Relaxed surfaces of InGaZnO4 (P21/m)

Miller indices refer to the conventional cell with roughly a = 5.7 Å, b = 3.3 Å, c = 8.8 Å, beta = 102.5°. A slab's termination, or an adsorbate's site, needn't be the most stable one. Unless it was free, the lattice is the bulk crystal's, which may come from another functional.

A (001) slab (4 Ga, 4 In, 16 O and 4 Zn atoms), relaxed in r2SCAN+rVV10:
28
Lattice="3.2827 0 0 0 5.7703 0 0 0 29.5828" pbc="T T F"
O 2.462 4.435 7.1
O 0.821 1.36 7.172
Zn 0.821 3.404 7.448
Ga 2.462 0.455 7.529
O 2.462 0.475 9.435
O 0.821 3.358 9.449
In 0.821 1.466 10.534
In 2.462 4.299 10.479
O 2.462 2.409 11.566
O 0.821 5.287 11.576
Ga 0.821 5.301 13.489
Zn 2.462 2.381 13.566
O 0.821 1.322 13.841
O 2.462 4.425 13.794
O 2.462 2.501 15.742
O 0.821 5.169 15.789
Zn 0.821 1.442 16.017
Ga 2.462 4.293 16.094
O 0.821 1.414 18.017
O 2.462 4.307 18.007
In 2.462 2.357 19.049
In 0.821 5.295 19.104
O 2.462 0.466 20.134
O 0.821 3.348 20.148
Zn 2.462 0.42 22.135
Ga 0.821 3.368 22.054
O 2.462 2.464 22.41
O 0.821 5.158 22.483

A (001) slab (6 Ga, 6 In, 24 O and 6 Zn atoms), relaxed in r2SCAN+rVV10 with the first 18 atoms held:
42
Lattice="3.2827 0 0 0 5.7703 0 0 0 38.1584" pbc="T T F"
O 0.821 1.322 13.837
O 2.462 4.425 13.792
O 2.462 2.502 15.746
O 0.821 5.169 15.791
Zn 0.821 1.441 16.017
Ga 2.462 4.294 16.099
O 0.821 1.407 18.018
O 2.462 4.308 18.012
In 2.462 2.355 19.043
In 0.821 5.292 19.115
O 2.462 0.47 20.141
O 0.821 3.339 20.147
Zn 2.462 0.436 22.141
Ga 0.821 3.353 22.059
O 2.462 2.478 22.368
O 0.821 5.145 22.413
O 2.462 0.555 24.321
O 0.821 3.222 24.366
O 2.462 4.436 7.095
O 0.821 1.359 7.167
Zn 0.821 3.404 7.445
Ga 2.462 0.455 7.526
O 2.462 0.475 9.432
O 0.821 3.357 9.447
In 0.821 1.465 10.53
In 2.462 4.299 10.475
O 2.462 2.409 11.563
O 0.821 5.287 11.572
Ga 0.821 5.3 13.484
Zn 2.462 2.382 13.564
Zn 0.821 5.265 24.594
Ga 2.462 2.347 24.674
O 2.462 2.36 26.586
O 0.821 5.238 26.596
In 2.462 0.412 27.628
In 0.821 3.347 27.683
O 0.821 1.401 28.727
O 2.462 4.29 28.712
Ga 0.821 1.421 30.633
Zn 2.462 4.243 30.713
O 2.462 0.517 30.992
O 0.821 3.211 31.063
